Relaxed structures from a DFT study of interstitial H in a stack of monoclinic HfO2(010) between W(110) electrodes

They can include metastable forms and reference structures, such as a clean host or a free molecule. Learned potentials proposed many of the starting structures, and made any amorphous part.

A periodic cell (HHf56O112W75), relaxed in r2SCAN:
244
Lattice="10.59 0 0 -1.6816 10.0883 0 0.0803 -0.7164 30.0287" pbc="T T T"
W 0.769 6.17 0.042
W 6.136 7.56 0.02
W 5.552 2.248 0.082
W 8.518 5.526 0.135
W 3.326 6.869 0.085
W 3.211 4.24 0.153
W 6.838 1.146 2.149
W 4.102 0.466 2.159
W 9.546 1.816 2.151
W 1.656 2.476 2.184
W 4.368 3.156 2.228
W 7.088 3.838 2.232
W 9.811 4.489 2.205
W 1.903 5.169 2.242
W 7.351 6.531 2.216
W -0.532 7.197 2.221
W 2.177 7.883 2.222
W 4.892 8.56 2.175
W 7.626 9.215 2.174
W -0.27 9.885 2.164
W 4.664 5.855 2.261
W 8.072 0.14 4.397
W 0.186 0.813 4.427
W 2.887 1.474 4.433
W 5.612 2.148 4.426
W 8.324 2.823 4.42
W 3.143 4.129 4.449
W 5.879 4.845 4.44
W 3.411 6.911 4.425
W 6.136 7.548 4.428
W 8.838 8.209 4.431
W 0.934 8.893 4.437
W 3.666 9.567 4.415
W 0.434 3.492 4.456
W 8.583 5.518 4.456
W 0.683 6.199 4.463
H 3.251 5.527 5.641
W 6.826 1.149 6.621
W 9.566 1.794 6.644
W 4.928 8.569 6.633
W 4.113 0.483 6.654
W 4.377 3.163 6.699
W 7.108 3.836 6.672
W 9.826 4.522 6.708
W 4.713 5.879 6.7
W 7.388 6.52 6.685
W -0.548 7.185 6.714
W 2.171 7.888 6.678
W 7.598 9.201 6.657
W -0.272 9.88 6.68
W 1.649 2.49 6.751
W 1.835 5.147 6.764
W 8.351 2.864 8.717
W 3.335 6.897 8.728
W 3.672 9.57 8.797
W 8.044 0.166 8.913
W 0.046 0.757 8.861
W 2.95 1.5 8.923
W 5.638 2.127 8.89
W 3.21 4.229 8.856
W 5.911 4.862 8.896
W 6.097 7.526 8.873
W 0.855 8.923 8.884
W 0.625 6.227 9.007
W 8.806 8.191 8.964
W 0.467 3.499 9.127
W 8.563 5.475 9.058
O 2.308 3.044 10.307
O 2.602 0.134 10.618
O 0.073 1.881 10.567
O 4.52 4.783 10.568
O 3.61 9.522 10.818
O 7.948 0.072 10.881
O 5.554 7.532 10.855
O 5.894 2.372 11.013
Hf 7.301 8.517 11.443
Hf 7.823 3.465 11.529
Hf 3.971 2.942 11.592
Hf 1.956 8.653 11.558
Hf 0.145 5.728 11.938
Hf 0.992 0.749 11.95
Hf 5.442 5.922 12.037
Hf 6.349 0.566 12.104
O 1.833 6.855 12.513
O 2.659 1.786 12.675
O 7.932 1.857 12.736
O 7.163 6.868 12.692
O 9.227 4.415 12.786
O 8.513 9.512 12.886
O 4.005 4.421 13.048
O 6.609 4.413 13.001
O 1.239 4.505 13.124
O 0.569 9.379 13.088
O 3.174 9.495 13.195
O 5.155 1.934 13.301
O -0.791 6.875 13.328
O 5.848 9.41 13.272
O 0.081 1.808 13.454
O 4.433 6.895 13.451
Hf 8.95 0.735 14.137
Hf 2.712 5.78 14.073
Hf 8.108 5.771 14.077
Hf 3.578 0.732 14.189
Hf -0.751 8.547 14.539
Hf 0.103 3.51 14.55
Hf 5.349 3.563 14.614
Hf 4.512 8.571 14.653
O 8.943 2.479 15.219
O 2.745 7.503 15.233
O 8.11 7.506 15.195
O 3.656 2.477 15.282
O 6.805 4.906 15.55
O 2.324 -0.142 15.615
O 10.3 -0.143 15.633
O 1.525 4.908 15.62
O 9.463 4.921 15.605
O 4.977 -0.12 15.74
O 7.658 -0.112 15.68
O 4.151 4.931 15.684
O 6.294 2.446 16.008
O 0.996 2.475 16.042
O 0.139 7.503 16.028
O 5.45 7.505 16.076
Hf 2.72 3.538 16.746
Hf 8.018 3.517 16.695
Hf 1.874 8.56 16.747
Hf 7.196 8.56 16.712
Hf 0.14 5.769 17.14
Hf 0.973 0.739 17.158
Hf 6.287 0.734 17.184
Hf 5.429 5.786 17.178
O 2.703 1.782 17.82
O 8.012 1.801 17.816
O 1.867 6.829 17.832
O 7.186 6.817 17.803
O 3.997 4.405 18.211
O 6.644 4.379 18.235
O 9.301 4.395 18.151
O 3.166 9.428 18.225
O 8.465 9.437 18.169
O 1.351 4.392 18.276
O 0.512 9.431 18.259
O 5.822 9.426 18.277
O 0.068 1.79 18.639
O 5.361 1.801 18.643
O -0.755 6.819 18.634
O 4.525 6.833 18.656
Hf 8.918 0.737 19.311
Hf 3.629 0.752 19.317
Hf 2.78 5.794 19.335
Hf 8.085 5.763 19.297
Hf -0.75 8.544 19.742
Hf 0.069 3.521 19.754
Hf 5.358 3.536 19.751
Hf 4.54 8.577 19.769
O 3.617 2.495 20.392
O 8.91 2.484 20.381
O 2.809 7.514 20.447
O 8.107 7.494 20.387
O 6.788 4.914 20.744
O 2.357 -0.142 20.767
O 7.638 -0.132 20.766
O 10.289 -0.143 20.841
O 1.497 4.931 20.789
O 4.992 -0.12 20.88
O 4.143 4.909 20.905
O 9.438 4.91 20.874
O 0.986 2.474 21.214
O 6.26 2.464 21.218
O 0.168 7.514 21.235
O 5.474 7.485 21.208
Hf 2.701 3.54 21.92
Hf 7.977 3.529 21.887
Hf 7.187 8.545 21.873
Hf 1.89 8.592 21.924
Hf 1.001 0.715 22.307
Hf 6.242 0.773 22.368
Hf 0.141 5.786 22.36
Hf 5.409 5.797 22.38
O 2.73 1.794 22.946
O 8.008 1.771 22.955
O 7.168 6.845 23.053
O 1.863 6.885 23.085
O 5.811 9.359 23.314
O 1.331 4.387 23.442
O 6.597 4.359 23.352
O 9.266 4.365 23.398
O 8.508 9.346 23.37
O 0.534 9.452 23.435
O 3.173 9.463 23.4
O 3.938 4.447 23.455
O 0.096 1.744 23.767
O -0.72 6.828 23.846
O 4.482 6.86 23.849
O 5.345 1.87 23.871
Hf 8.905 0.628 24.363
Hf 3.583 0.813 24.527
Hf 8.096 5.742 24.462
Hf 2.743 5.807 24.54
Hf -0.011 3.427 24.935
Hf 4.559 8.661 24.908
Hf 5.277 3.596 24.996
Hf -0.649 8.601 25.011
O 7.373 0.141 25.616
O 9.077 2.172 25.621
O 3.473 2.553 25.645
O 6.682 5.002 25.729
O 2.379 -0.108 25.925
O 4.947 -0.027 25.936
O 1.312 4.957 25.919
O 8.598 7.182 25.902
O 3.09 7.414 25.95
O 10.129 -0.394 26.084
O 9.259 4.632 26.129
O 3.956 4.949 26.223
O 5.843 7.608 26.29
O 0.537 7.583 26.412
O 0.85 2.413 26.506
O 6.136 2.675 26.596
Hf 2.443 3.611 27.09
Hf 1.979 8.905 27.16
Hf -0.206 5.958 27.315
Hf 6.418 0.758 27.376
Hf 9.934 1.249 27.38
Hf 7.503 4.09 27.363
Hf 7.501 8.094 27.36
Hf 4.518 6.586 27.485
O 8.242 -0.267 27.903
O 8.213 2.186 27.912
O 4.013 8.738 27.88
O 8.525 5.99 28.233
O 0.619 4.337 28.334
O 6.008 5.292 28.255
O 4.506 0.856 28.416
O 2.338 2.408 28.759
W 8.166 -0.593 29.935
W 3.004 0.705 29.869
W 8.376 2.202 29.94
W 0.525 2.708 29.949
W 3.733 8.71 29.884
W 0.321 -0.003 29.97
W 5.833 4.169 30.024
W 8.953 7.443 29.958
W 1.022 8.152 29.971

A periodic cell (HHf56O112W75), relaxed in r2SCAN:
244
Lattice="10.59 0 0 -1.6816 10.0883 0 0.0803 -0.7164 30.0287" pbc="T T T"
W 0.767 6.174 0.043
W 6.133 7.563 0.021
W 5.547 2.255 0.085
W 8.512 5.534 0.13
W 3.324 6.876 0.087
W 3.21 4.247 0.154
W 6.834 1.15 2.148
W 9.541 1.819 2.142
W 4.101 0.471 2.163
W 1.66 2.481 2.177
W 4.365 3.165 2.233
W 7.085 3.845 2.231
W 9.805 4.497 2.193
W 1.905 5.176 2.243
W 7.348 6.535 2.215
W -0.531 7.203 2.221
W 2.178 7.883 2.231
W 4.888 8.561 2.177
W 7.623 9.22 2.174
W -0.269 9.89 2.161
W 4.658 5.86 2.266
W 8.066 0.14 4.39
W 0.188 0.811 4.418
W 2.889 1.488 4.433
W 5.607 2.152 4.425
W 8.312 2.827 4.412
W 0.442 3.508 4.392
W 5.867 4.853 4.444
W 6.129 7.549 4.427
W 8.836 8.213 4.428
W 0.938 8.898 4.439
W 3.664 9.562 4.417
W 3.145 4.172 4.485
W 8.582 5.525 4.454
W 0.691 6.207 4.469
W 3.404 6.875 4.457
H 0.094 3.082 6.146
W 6.823 1.149 6.621
W 9.522 1.756 6.649
W 4.923 8.568 6.631
W 4.119 0.489 6.655
W 4.386 3.181 6.694
W 7.1 3.843 6.671
W 9.81 4.588 6.739
W 1.907 5.179 6.713
W 4.659 5.876 6.659
W 7.375 6.526 6.678
W -0.542 7.203 6.714
W 2.177 7.887 6.671
W 7.596 9.194 6.653
W -0.271 9.891 6.681
W 1.708 2.491 6.793
W 8.365 2.874 8.721
W 3.349 6.902 8.726
W 3.675 9.579 8.796
W 8.046 0.166 8.912
W 0.045 0.761 8.855
W 2.976 1.515 8.939
W 5.649 2.137 8.898
W 3.218 4.246 8.866
W 5.909 4.876 8.878
W 6.098 7.526 8.863
W 0.861 8.932 8.883
W 0.649 6.243 9.002
W 8.81 8.195 8.964
W 8.58 5.483 9.063
W 0.493 3.51 9.152
O 2.316 3.054 10.321
O 2.604 0.134 10.621
O 0.085 1.881 10.569
O 4.532 4.775 10.572
O 3.613 9.519 10.817
O 7.947 0.065 10.879
O 5.553 7.526 10.851
O 5.901 2.367 11.015
Hf 7.302 8.511 11.44
Hf 7.824 3.463 11.526
Hf 3.979 2.941 11.601
Hf 1.958 8.651 11.561
Hf 0.144 5.72 11.934
Hf 0.994 0.746 11.953
Hf 5.442 5.921 12.038
Hf 6.352 0.563 12.105
O 1.832 6.852 12.511
O 2.662 1.783 12.678
O 7.937 1.853 12.733
O 7.164 6.865 12.691
O 9.228 4.409 12.791
O 8.512 9.509 12.884
O 6.609 4.41 13
O 4.005 4.42 13.053
O 1.241 4.502 13.125
O 0.57 9.374 13.088
O 3.175 9.494 13.195
O 5.157 1.932 13.303
O -0.789 6.87 13.327
O 5.848 9.408 13.273
O 4.431 6.895 13.45
O 0.083 1.804 13.456
Hf 8.951 0.732 14.136
Hf 2.711 5.779 14.072
Hf 8.11 5.768 14.076
Hf 3.579 0.73 14.191
Hf 0.103 3.509 14.55
Hf -0.751 8.543 14.538
Hf 5.351 3.562 14.616
Hf 4.513 8.569 14.654
O 8.943 2.476 15.219
O 2.744 7.502 15.233
O 8.11 7.503 15.194
O 3.658 2.475 15.283
O 6.806 4.904 15.55
O 2.325 -0.144 15.615
O 10.301 -0.147 15.632
O 1.525 4.907 15.62
O 9.463 4.919 15.606
O 4.978 -0.122 15.741
O 7.659 -0.114 15.68
O 4.152 4.93 15.686
O 6.295 2.444 16.01
O 0.996 2.473 16.043
O 0.139 7.501 16.028
O 5.451 7.503 16.076
Hf 2.72 3.536 16.746
Hf 8.019 3.515 16.696
Hf 1.873 8.558 16.748
Hf 7.197 8.557 16.712
Hf 0.141 5.767 17.14
Hf 0.973 0.737 17.158
Hf 6.288 0.732 17.185
Hf 5.429 5.784 17.179
O 2.704 1.78 17.82
O 8.013 1.799 17.816
O 1.867 6.827 17.832
O 7.187 6.815 17.802
O 3.997 4.403 18.212
O 6.645 4.377 18.235
O 9.301 4.393 18.152
O 3.167 9.426 18.226
O 8.465 9.436 18.169
O 1.351 4.39 18.276
O 0.512 9.43 18.26
O 5.822 9.424 18.277
O 0.068 1.787 18.64
O 5.361 1.799 18.644
O -0.755 6.817 18.635
O 4.525 6.831 18.656
Hf 8.918 0.735 19.311
Hf 3.629 0.751 19.317
Hf 2.78 5.792 19.335
Hf 8.085 5.762 19.298
Hf -0.751 8.542 19.742
Hf 0.069 3.519 19.754
Hf 5.358 3.534 19.751
Hf 4.539 8.575 19.769
O 3.616 2.493 20.393
O 8.909 2.482 20.381
O 2.809 7.513 20.446
O 8.106 7.493 20.387
O 6.787 4.912 20.743
O 2.356 -0.144 20.767
O 7.638 -0.133 20.766
O 10.289 -0.145 20.842
O 1.497 4.929 20.789
O 4.992 -0.122 20.88
O 4.142 4.908 20.906
O 9.437 4.908 20.875
O 0.985 2.473 21.215
O 6.259 2.462 21.218
O 0.168 7.513 21.236
O 5.473 7.484 21.208
Hf 2.7 3.539 21.92
Hf 7.976 3.527 21.887
Hf 7.187 8.544 21.873
Hf 1.89 8.59 21.924
Hf 1 0.714 22.308
Hf 6.242 0.771 22.368
Hf 0.14 5.784 22.36
Hf 5.407 5.796 22.38
O 2.73 1.792 22.946
O 8.007 1.77 22.955
O 7.167 6.843 23.051
O 1.863 6.884 23.085
O 5.81 9.358 23.315
O 1.33 4.385 23.442
O 6.595 4.357 23.351
O 9.265 4.363 23.4
O 8.507 9.345 23.37
O 0.533 9.45 23.435
O 3.172 9.462 23.401
O 3.937 4.446 23.456
O 0.096 1.742 23.768
O -0.719 6.826 23.846
O 5.344 1.868 23.871
O 4.481 6.859 23.851
Hf 8.903 0.626 24.364
Hf 3.581 0.811 24.528
Hf 8.095 5.742 24.462
Hf 2.741 5.806 24.541
Hf -0.013 3.427 24.936
Hf 4.557 8.66 24.909
Hf 5.275 3.595 24.994
Hf -0.652 8.599 25.009
O 7.37 0.142 25.616
O 9.074 2.173 25.62
O 3.471 2.552 25.644
O 6.68 5.002 25.727
O 2.378 -0.111 25.924
O 4.944 -0.028 25.937
O 1.31 4.956 25.918
O 8.588 7.187 25.892
O 3.086 7.413 25.951
O 10.127 -0.392 26.085
O 9.257 4.633 26.134
O 3.954 4.949 26.224
O 5.839 7.608 26.293
O 0.531 7.581 26.414
O 0.848 2.412 26.506
O 6.131 2.676 26.596
Hf 2.442 3.61 27.088
Hf 1.976 8.902 27.16
Hf -0.206 5.955 27.322
Hf 6.416 0.758 27.377
Hf 9.93 1.249 27.379
Hf 7.499 4.09 27.362
Hf 7.5 8.093 27.36
Hf 4.514 6.585 27.487
O 8.239 -0.268 27.904
O 8.206 2.183 27.909
O 4.009 8.739 27.881
O 8.52 6.012 28.226
O 0.624 4.335 28.333
O 6.005 5.293 28.253
O 4.509 0.86 28.421
O 2.339 2.41 28.759
W 8.162 -0.59 29.934
W 2.999 0.709 29.869
W 8.37 2.208 29.937
W 0.523 2.715 29.941
W 3.729 8.714 29.884
W 0.319 0.001 29.969
W 5.829 4.174 30.025
W 8.953 7.449 29.959
W 1.023 8.154 29.972

A periodic cell (HHf56O112W75), relaxed in r2SCAN:
244
Lattice="10.59 0 0 -1.6816 10.0883 0 0.0803 -0.7164 30.0287" pbc="T T T"
W 5.753 4.89 -0.001
W 0.773 6.173 0.045
W 6.135 7.562 0.022
W 5.549 2.255 0.087
W 8.518 5.53 0.135
W 3.33 6.874 0.091
W 3.214 4.245 0.155
W 1.643 2.465 2.115
W 4.104 0.468 2.161
W 6.839 1.148 2.153
W 9.541 1.82 2.153
W 4.38 3.165 2.232
W 7.092 3.844 2.235
W 9.81 4.492 2.203
W 1.904 5.182 2.243
W 7.354 6.533 2.22
W -0.53 7.2 2.226
W 2.185 7.884 2.232
W 4.894 8.563 2.184
W 7.627 9.217 2.174
W -0.266 9.883 2.166
W 4.667 5.862 2.267
H 2.014 2.949 3.849
W 8.074 0.143 4.401
W 0.183 0.811 4.429
W 5.616 2.155 4.431
W 8.317 2.826 4.425
W 5.881 4.856 4.45
W 6.137 7.554 4.43
W 8.841 8.213 4.435
W 0.94 8.888 4.442
W 3.672 9.564 4.422
W 2.919 1.449 4.453
W 0.385 3.514 4.481
W 3.19 4.213 4.508
W 8.584 5.524 4.462
W 0.698 6.204 4.471
W 3.412 6.884 4.463
W 6.832 1.151 6.627
W 4.929 8.571 6.637
W 4.119 0.484 6.664
W 9.564 1.8 6.651
W 4.382 3.176 6.701
W 7.107 3.844 6.679
W -0.755 4.533 6.721
W 1.9 5.167 6.718
W 4.666 5.878 6.666
W 7.383 6.525 6.687
W -0.539 7.186 6.716
W 2.181 7.88 6.678
W 7.603 9.203 6.658
W -0.27 9.887 6.686
W 1.654 2.502 6.771
W 8.357 2.865 8.723
W 3.348 6.896 8.73
W 3.674 9.572 8.801
W 8.049 0.168 8.915
W 0.047 0.754 8.863
W 2.964 1.505 8.929
W 5.643 2.134 8.898
W 3.21 4.237 8.859
W 5.906 4.872 8.884
W 6.099 7.527 8.867
W 0.861 8.926 8.885
W 0.641 6.233 8.993
W 8.81 8.188 8.966
W 0.482 3.497 9.123
W 8.569 5.476 9.064
O 2.308 3.047 10.309
O 2.602 0.135 10.62
O 0.081 1.878 10.566
O 4.52 4.78 10.569
O 3.613 9.518 10.82
O 7.947 0.065 10.884
O 5.552 7.525 10.852
O 5.895 2.371 11.017
Hf 7.3 8.51 11.442
Hf 7.819 3.465 11.528
Hf 3.971 2.942 11.594
Hf 1.956 8.653 11.56
Hf 0.136 5.725 11.932
Hf 0.991 0.748 11.954
Hf 5.438 5.92 12.038
Hf 6.349 0.565 12.105
O 1.827 6.852 12.508
O 2.658 1.786 12.676
O 7.933 1.855 12.735
O 7.156 6.867 12.697
O 9.224 4.411 12.79
O 8.51 9.51 12.886
O 6.605 4.412 13.002
O 4.001 4.42 13.05
O 1.234 4.505 13.121
O 0.567 9.377 13.088
O 3.171 9.495 13.195
O 5.153 1.933 13.303
O -0.795 6.873 13.325
O 5.845 9.41 13.275
O 4.425 6.896 13.447
O 0.079 1.806 13.455
Hf 8.948 0.733 14.137
Hf 2.706 5.78 14.07
Hf 8.106 5.77 14.078
Hf 3.576 0.731 14.19
Hf 0.1 3.511 14.549
Hf -0.753 8.545 14.539
Hf 5.347 3.562 14.615
Hf 4.509 8.569 14.653
O 8.94 2.477 15.219
O 2.741 7.503 15.232
O 8.109 7.504 15.196
O 3.654 2.476 15.283
O 2.322 -0.143 15.615
O 10.298 -0.145 15.633
O 1.522 4.907 15.618
O 6.803 4.905 15.55
O 9.461 4.92 15.606
O 4.976 -0.121 15.74
O 7.657 -0.113 15.681
O 4.148 4.931 15.685
O 6.292 2.445 16.009
O 0.994 2.474 16.042
O 0.138 7.502 16.027
O 5.449 7.503 16.075
Hf 2.718 3.537 16.746
Hf 8.016 3.516 16.696
Hf 1.871 8.559 16.747
Hf 7.195 8.559 16.712
Hf 0.139 5.768 17.14
Hf 0.971 0.739 17.157
Hf 6.286 0.733 17.184
Hf 5.427 5.784 17.178
O 2.702 1.781 17.819
O 8.01 1.8 17.816
O 1.866 6.828 17.832
O 7.184 6.816 17.803
O 3.995 4.404 18.211
O 6.643 4.378 18.236
O 9.299 4.394 18.152
O 3.165 9.427 18.225
O 8.464 9.437 18.168
O 1.349 4.391 18.275
O 0.51 9.431 18.259
O 5.82 9.425 18.277
O 0.067 1.789 18.64
O 5.359 1.8 18.643
O -0.757 6.818 18.634
O 4.523 6.832 18.655
Hf 8.917 0.736 19.311
Hf 3.627 0.752 19.317
Hf 2.779 5.793 19.335
Hf 8.083 5.762 19.297
Hf -0.752 8.543 19.741
Hf 0.067 3.52 19.753
Hf 5.356 3.535 19.751
Hf 4.538 8.576 19.769
O 3.615 2.494 20.392
O 8.908 2.483 20.381
O 2.808 7.513 20.446
O 8.106 7.493 20.386
O 6.786 4.913 20.743
O 2.355 -0.143 20.767
O 7.637 -0.133 20.766
O 10.288 -0.144 20.841
O 1.496 4.93 20.788
O 4.991 -0.121 20.88
O 4.141 4.909 20.905
O 9.436 4.909 20.874
O 0.984 2.473 21.214
O 6.258 2.464 21.218
O 0.167 7.514 21.235
O 5.473 7.484 21.207
Hf 2.7 3.539 21.919
Hf 7.976 3.528 21.887
Hf 7.186 8.544 21.872
Hf 1.89 8.591 21.924
Hf 1 0.714 22.307
Hf 6.241 0.772 22.367
Hf 0.14 5.785 22.359
Hf 5.407 5.796 22.38
O 2.73 1.793 22.946
O 8.007 1.77 22.954
O 7.167 6.844 23.052
O 1.862 6.884 23.085
O 5.81 9.358 23.314
O 1.329 4.385 23.44
O 6.595 4.358 23.351
O 9.265 4.364 23.399
O 8.507 9.345 23.369
O 0.533 9.451 23.434
O 3.173 9.462 23.4
O 3.937 4.446 23.455
O 0.096 1.742 23.767
O -0.721 6.827 23.845
O 5.345 1.868 23.87
O 4.481 6.859 23.85
Hf 8.903 0.626 24.362
Hf 3.582 0.811 24.527
Hf 8.095 5.742 24.462
Hf 2.742 5.806 24.54
Hf -0.012 3.427 24.935
Hf 4.559 8.66 24.909
Hf 5.276 3.595 24.995
Hf -0.652 8.599 25.008
O 7.372 0.141 25.616
O 9.074 2.173 25.619
O 3.472 2.552 25.643
O 6.681 5.001 25.729
O 2.378 -0.111 25.924
O 4.946 -0.029 25.936
O 1.311 4.956 25.916
O 8.594 7.183 25.899
O 3.089 7.412 25.951
O 10.127 -0.393 26.081
O 9.259 4.631 26.132
O 3.956 4.948 26.224
O 5.841 7.607 26.293
O 0.535 7.58 26.409
O 0.847 2.413 26.507
O 6.134 2.675 26.595
Hf 2.443 3.61 27.087
Hf 1.978 8.899 27.156
Hf -0.206 5.957 27.318
Hf 6.419 0.757 27.378
Hf 9.929 1.247 27.374
Hf 7.501 4.089 27.363
Hf 7.501 8.091 27.364
Hf 4.518 6.584 27.488
O 8.244 -0.27 27.904
O 8.207 2.182 27.91
O 4.011 8.738 27.882
O 8.524 5.999 28.23
O 0.63 4.342 28.332
O 6.008 5.29 28.256
O 4.515 0.865 28.418
O 2.343 2.413 28.757
W 8.164 -0.592 29.938
W 3.007 0.702 29.86
W 8.374 2.205 29.939
W 0.516 2.715 29.934
W 3.733 8.711 29.883
W 0.321 -0.002 29.966
W 8.956 7.446 29.96
W 1.024 8.151 29.971

A periodic cell (HHf56O112W75), relaxed in r2SCAN:
244
Lattice="10.59 0 0 -1.6816 10.0883 0 0.0803 -0.7164 30.0287" pbc="T T T"
W 5.751 4.887 -0.001
W 0.771 6.169 0.047
W 6.135 7.56 0.023
W 5.552 2.251 0.086
W 8.518 5.529 0.135
W 3.326 6.872 0.089
W 3.211 4.243 0.159
W 9.537 1.803 2.073
W 4.107 0.466 2.167
W 6.834 1.145 2.152
W 1.671 2.48 2.183
W 4.37 3.162 2.238
W 7.088 3.84 2.235
W 9.81 4.501 2.198
W 1.91 5.171 2.25
W 7.351 6.529 2.22
W -0.525 7.199 2.225
W 2.184 7.88 2.233
W 4.893 8.557 2.181
W 7.629 9.209 2.178
W -0.263 9.887 2.162
W 4.665 5.857 2.269
H 9.914 2.259 3.811
W 8.07 0.135 4.398
W 2.897 1.487 4.438
W 5.604 2.148 4.432
W 8.277 2.84 4.445
W 6.136 7.546 4.433
W 8.842 8.201 4.436
W 0.945 8.895 4.444
W 3.669 9.56 4.423
W 0.216 0.775 4.451
W 0.481 3.531 4.484
W 3.157 4.173 4.487
W 5.871 4.85 4.45
W 8.591 5.518 4.461
W 0.7 6.211 4.471
W 3.411 6.874 4.463
W 6.831 1.147 6.628
W 4.931 8.568 6.636
W 4.12 0.484 6.66
W 9.575 1.796 6.663
W 4.378 3.176 6.699
W 7.105 3.843 6.685
W -0.745 4.528 6.713
W 1.908 5.167 6.718
W 4.663 5.873 6.666
W 7.382 6.52 6.686
W -0.536 7.179 6.72
W 2.183 7.88 6.677
W 7.604 9.198 6.661
W -0.262 9.881 6.691
W 1.662 2.496 6.763
W 8.359 2.867 8.724
W 3.351 6.897 8.733
W 3.674 9.571 8.798
W 8.048 0.164 8.914
W 0.05 0.753 8.868
W 2.965 1.503 8.929
W 5.646 2.134 8.899
W 3.209 4.234 8.859
W 5.908 4.869 8.886
W 6.1 7.526 8.866
W 0.861 8.921 8.89
W 0.644 6.229 8.992
W 8.809 8.186 8.966
W 0.485 3.499 9.121
W 8.572 5.475 9.066
O 2.308 3.044 10.309
O 2.601 0.136 10.619
O 0.077 1.878 10.566
O 4.52 4.782 10.568
O 3.612 9.525 10.819
O 7.949 0.068 10.883
O 5.552 7.526 10.853
O 5.895 2.371 11.016
Hf 7.299 8.512 11.444
Hf 7.821 3.468 11.53
Hf 3.972 2.943 11.594
Hf 1.958 8.656 11.563
Hf 0.136 5.727 11.933
Hf 0.992 0.75 11.956
Hf 5.439 5.921 12.039
Hf 6.351 0.567 12.106
O 1.828 6.854 12.506
O 2.659 1.787 12.677
O 7.934 1.857 12.735
O 7.156 6.869 12.698
O 9.225 4.413 12.793
O 8.511 9.512 12.887
O 4.002 4.421 13.05
O 6.606 4.413 13.003
O 1.235 4.507 13.121
O 0.568 9.379 13.089
O 3.173 9.497 13.196
O 5.154 1.935 13.303
O -0.793 6.875 13.326
O 5.847 9.41 13.274
O 4.426 6.897 13.448
O 0.08 1.808 13.456
Hf 8.949 0.735 14.138
Hf 2.707 5.782 14.07
Hf 8.107 5.771 14.079
Hf 3.577 0.733 14.191
Hf 0.101 3.513 14.549
Hf -0.752 8.546 14.54
Hf 5.348 3.563 14.616
Hf 4.511 8.57 14.654
O 8.942 2.479 15.219
O 2.741 7.504 15.231
O 8.11 7.506 15.197
O 3.656 2.477 15.284
O 2.323 -0.142 15.615
O 10.299 -0.144 15.633
O 1.523 4.909 15.618
O 6.804 4.906 15.551
O 9.462 4.922 15.607
O 4.977 -0.12 15.741
O 7.658 -0.112 15.681
O 4.149 4.932 15.685
O 6.294 2.446 16.009
O 0.994 2.475 16.043
O 0.138 7.503 16.028
O 5.449 7.504 16.076
Hf 2.718 3.538 16.746
Hf 8.017 3.516 16.696
Hf 1.872 8.56 16.748
Hf 7.195 8.56 16.713
Hf 0.139 5.769 17.14
Hf 0.972 0.74 17.158
Hf 6.287 0.734 17.185
Hf 5.428 5.785 17.179
O 2.703 1.782 17.82
O 8.011 1.801 17.817
O 1.867 6.829 17.832
O 7.185 6.817 17.803
O 3.996 4.405 18.212
O 6.644 4.379 18.236
O 9.3 4.395 18.152
O 3.166 9.428 18.225
O 8.464 9.438 18.169
O 1.35 4.393 18.276
O 0.511 9.432 18.259
O 5.821 9.426 18.278
O 0.068 1.79 18.64
O 5.36 1.8 18.644
O -0.756 6.819 18.634
O 4.524 6.833 18.655
Hf 8.918 0.737 19.311
Hf 3.628 0.752 19.317
Hf 2.78 5.794 19.335
Hf 8.084 5.763 19.298
Hf -0.751 8.544 19.742
Hf 0.068 3.521 19.753
Hf 5.357 3.535 19.752
Hf 4.539 8.577 19.769
O 3.616 2.495 20.392
O 8.909 2.484 20.381
O 2.809 7.514 20.446
O 8.107 7.494 20.387
O 6.787 4.914 20.743
O 2.356 -0.142 20.766
O 7.637 -0.132 20.766
O 10.289 -0.143 20.841
O 1.497 4.93 20.788
O 4.991 -0.12 20.88
O 4.142 4.909 20.906
O 9.437 4.91 20.874
O 0.985 2.474 21.214
O 6.259 2.464 21.218
O 0.168 7.514 21.235
O 5.473 7.485 21.208
Hf 2.701 3.54 21.919
Hf 7.976 3.529 21.887
Hf 7.187 8.545 21.872
Hf 1.89 8.592 21.924
Hf 1.001 0.715 22.307
Hf 6.242 0.772 22.368
Hf 0.141 5.785 22.358
Hf 5.408 5.797 22.38
O 2.731 1.794 22.946
O 8.007 1.771 22.954
O 7.168 6.844 23.051
O 1.863 6.885 23.084
O 5.81 9.359 23.314
O 1.331 4.386 23.441
O 6.596 4.358 23.351
O 9.266 4.363 23.399
O 8.508 9.346 23.369
O 0.533 9.451 23.434
O 3.173 9.463 23.401
O 3.938 4.447 23.456
O 0.098 1.743 23.767
O -0.719 6.827 23.844
O 5.345 1.869 23.871
O 4.482 6.86 23.851
Hf 8.904 0.627 24.361
Hf 3.582 0.812 24.527
Hf 8.095 5.742 24.461
Hf 2.742 5.807 24.54
Hf -0.011 3.429 24.934
Hf 4.558 8.661 24.909
Hf 5.276 3.596 24.995
Hf -0.651 8.598 25.008
O 7.371 0.143 25.615
O 9.076 2.175 25.616
O 3.472 2.552 25.644
O 6.68 5.004 25.728
O 2.378 -0.111 25.924
O 4.944 -0.028 25.938
O 1.312 4.957 25.919
O 8.588 7.187 25.889
O 3.087 7.414 25.95
O 10.128 -0.393 26.083
O 9.259 4.633 26.134
O 3.956 4.949 26.225
O 5.84 7.609 26.293
O 0.531 7.58 26.414
O 0.85 2.413 26.505
O 6.131 2.678 26.597
Hf 2.444 3.611 27.089
Hf 1.976 8.902 27.16
Hf -0.203 5.954 27.323
Hf 6.417 0.758 27.377
Hf 9.934 1.25 27.373
Hf 7.499 4.092 27.362
Hf 7.503 8.091 27.358
Hf 4.515 6.586 27.488
O 8.239 -0.272 27.903
O 8.207 2.182 27.9
O 4.009 8.739 27.88
O 8.523 6.014 28.227
O 0.626 4.332 28.334
O 6.007 5.296 28.257
O 4.512 0.86 28.424
O 2.343 2.408 28.759
W 8.163 -0.598 29.929
W 3.005 0.707 29.871
W 8.364 2.208 29.925
W 0.53 2.712 29.939
W 3.732 8.71 29.884
W 0.329 -0.007 29.954
W 8.954 7.443 29.961
W 1.027 8.151 29.973
